Relaxed structures: Ge/Si0.25Ge0.6875Sn0.0625 on Si(110)

Each layer is strained to the substrate's lattice, and an alloy is one quasirandom cell.

Bulk Si0.25Ge0.6875Sn0.0625, strained in its (110) plane (22 Ge, 8 Si and 2 Sn atoms), relaxed in r2SCAN+rVV10:
32
Lattice="7.682 0 0 0 10.864 0 0 0 8.1628" pbc="T T T"
Si 3.843 0.021 1.039
Ge 0.001 0.054 1.009
Ge 1.917 4.03 1.022
Ge 5.766 3.996 0.997
Ge 3.853 5.431 1.033
Ge 7.672 5.439 1.035
Ge 5.744 9.488 1.043
Ge 1.941 9.575 1.114
Ge 5.756 2.658 2.968
Ge 0.005 1.314 3.081
Ge 3.835 1.289 3.051
Ge 1.925 2.747 3.096
Ge 3.854 6.814 3.058
Ge 7.669 6.815 3.056
Ge 1.918 8.233 3.085
Si 5.763 8.191 3.066
Si 1.915 9.628 5.007
Si 3.846 0.027 5.084
Si 7.674 0.048 5.11
Sn 5.761 3.97 5.125
Si 1.924 4.061 5.099
Ge 0.081 5.487 5.086
Ge 3.762 5.486 5.087
Ge 5.764 9.502 5.078
Si 0.001 1.308 7.126
Ge 1.902 2.729 7.108
Ge 3.895 6.715 7.148
Ge 7.628 6.722 7.15
Ge 5.757 8.175 7.136
Sn 1.925 8.261 7.119
Ge 3.839 1.274 7.154
Si 5.778 2.605 7.236

A superlattice of the two layers (108 Ge, 16 Si and 4 Sn atoms), relaxed in r2SCAN:
128
Lattice="7.682 0 0 0 10.864 0 0 0 32.6541" pbc="T T T"
Ge 3.852 0.047 1.035
Ge 7.675 0.074 1.001
Ge 1.917 4.013 0.977
Ge 5.767 3.959 1.037
Ge 3.86 5.398 0.999
Ge 7.665 5.408 1.004
Ge 5.77 9.485 0.985
Ge 1.914 9.565 1.188
Ge 1.92 2.735 3.047
Ge 3.854 6.739 3.035
Ge 7.669 6.737 3.045
Ge 5.764 8.173 3.034
Ge 3.858 1.346 3.08
Ge 7.666 1.345 3.068
Ge 5.763 2.759 3.129
Ge 1.918 8.134 3.112
Ge 0.004 0.01 5.095
Ge 3.838 0.013 5.107
Ge 1.922 4.049 5.093
Ge 5.761 4.069 5.147
Ge 0.003 5.463 5.113
Ge 3.839 5.468 5.106
Ge 1.922 9.458 5.136
Ge 5.761 9.468 5.094
Ge 0.002 1.325 7.14
Ge 1.921 2.74 7.142
Ge 3.839 1.324 7.153
Ge 5.761 2.733 7.16
Ge 0.003 6.767 7.158
Ge 3.839 6.767 7.154
Ge 1.921 8.175 7.18
Ge 5.762 8.174 7.15
Ge 0 0.028 9.193
Ge 3.841 0.027 9.205
Ge 1.92 4.044 9.194
Ge 5.762 4.045 9.193
Ge 0 5.455 9.198
Ge 3.842 5.455 9.193
Ge 1.92 9.485 9.207
Ge 5.762 9.48 9.198
Ge 0 1.331 11.238
Ge 3.841 1.334 11.249
Ge 1.92 2.743 11.244
Ge 5.762 2.737 11.225
Ge 0.001 6.761 11.244
Ge 3.84 6.766 11.236
Ge 1.919 8.175 11.237
Ge 5.763 8.175 11.247
Ge -0.001 0.035 13.289
Ge 3.842 0.035 13.3
Ge 1.923 4.041 13.298
Ge 5.759 4.044 13.253
Ge 3.843 5.453 13.274
Ge 7.68 5.451 13.287
Ge 1.921 9.49 13.266
Ge 5.761 9.486 13.294
Ge 7.675 1.345 15.336
Ge 5.754 2.756 15.293
Ge 3.846 6.759 15.313
Ge 7.676 6.769 15.322
Ge 1.924 8.158 15.277
Ge 5.756 8.184 15.343
Ge 3.849 1.318 15.369
Ge 1.928 2.74 15.353
Ge 5.76 4.085 17.309
Ge 1.948 9.487 17.283
Ge 0.012 0.002 17.358
Ge 1.921 4.063 17.394
Ge 0.007 5.487 17.378
Ge 3.833 5.491 17.381
Ge 5.735 9.484 17.406
Si 3.83 10.862 17.354
Ge 5.754 2.639 19.22
Ge 0.018 1.303 19.401
Ge 3.817 1.277 19.361
Ge 1.924 2.752 19.438
Ge 3.842 6.837 19.414
Ge 7.679 6.84 19.4
Si 5.76 8.193 19.42
Ge 1.921 8.267 19.363
Si 1.913 9.653 21.296
Si 3.848 0.04 21.406
Si 7.671 0.064 21.443
Sn 5.761 3.942 21.403
Si 1.921 4.059 21.437
Ge 0.075 5.479 21.404
Ge 3.766 5.473 21.414
Ge 5.764 9.515 21.413
Ge 1.9 2.731 23.437
Sn 1.924 8.264 23.406
Si -0.001 1.314 23.456
Ge 3.839 1.282 23.473
Si 5.779 2.613 23.548
Ge 3.896 6.713 23.466
Ge 7.625 6.721 23.462
Ge 5.757 8.177 23.458
Si 3.841 0.021 25.511
Ge 0.002 0.052 25.493
Ge 1.917 4.034 25.505
Ge 5.766 4.002 25.478
Ge 3.851 5.436 25.515
Ge 7.672 5.444 25.513
Ge 5.743 9.49 25.521
Ge 1.942 9.566 25.584
Ge 3.837 1.29 27.52
Ge 5.755 2.668 27.462
Ge 3.857 6.812 27.54
Ge 7.666 6.818 27.53
Si 5.762 8.192 27.537
Ge 0.004 1.317 27.561
Ge 1.927 2.746 27.57
Ge 1.92 8.229 27.568
Si 3.846 0.02 29.543
Ge 5.765 9.497 29.544
Si 1.916 9.62 29.498
Si 7.675 0.041 29.582
Sn 5.763 3.972 29.637
Si 1.921 4.069 29.561
Ge 0.082 5.494 29.558
Ge 3.76 5.491 29.573
Si 0.009 1.295 31.593
Ge 3.833 1.289 31.587
Ge 1.895 2.729 31.553
Ge 3.888 6.722 31.634
Ge 7.638 6.72 31.627
Ge 5.763 8.164 31.592
Sn 1.922 8.287 31.647
Si 5.786 2.586 31.747
